Relaxed point defects in TiCoAs (Pnma)

Each is one defect in a periodic cell, named by the atoms that it adds and removes. Nearby atoms may have rearranged, and its site needn't be the most stable one. Unless it was free, the lattice is the bulk crystal's, which may come from another functional.

One interstitial H atom (As8Co8HTi8), relaxed in r2SCAN with the lattice free:
25
Lattice="12.4126 0 -0.0099 18.6188 3.6794 -0.0148 18.6132 0 7.0116" pbc="T T T"
Co 13.238 0.878 0.444
Co 7.027 0.878 0.454
As 17.102 0.878 0.78
As 10.915 0.878 0.852
Ti 21.545 2.729 1.271
Ti 27.751 2.706 1.266
Ti 24.634 2.729 2.234
Ti 30.84 2.706 2.229
As 20.281 0.878 2.635
As 14.006 0.878 2.663
H 17.975 0.878 3.034
Co 16.378 0.878 3.07
Co 22.555 0.878 3.059
Co 27.038 2.723 3.926
Co 33.245 2.712 3.922
As 29.351 2.748 4.388
As 35.557 2.687 4.383
Ti 18.739 0.878 4.79
Ti 24.953 0.878 4.793
Ti 21.81 0.878 5.725
Ti 28.051 0.878 5.736
As 32.473 2.721 6.166
As 38.68 2.714 6.161
Co 36.366 2.725 6.577
Co 42.572 2.71 6.572
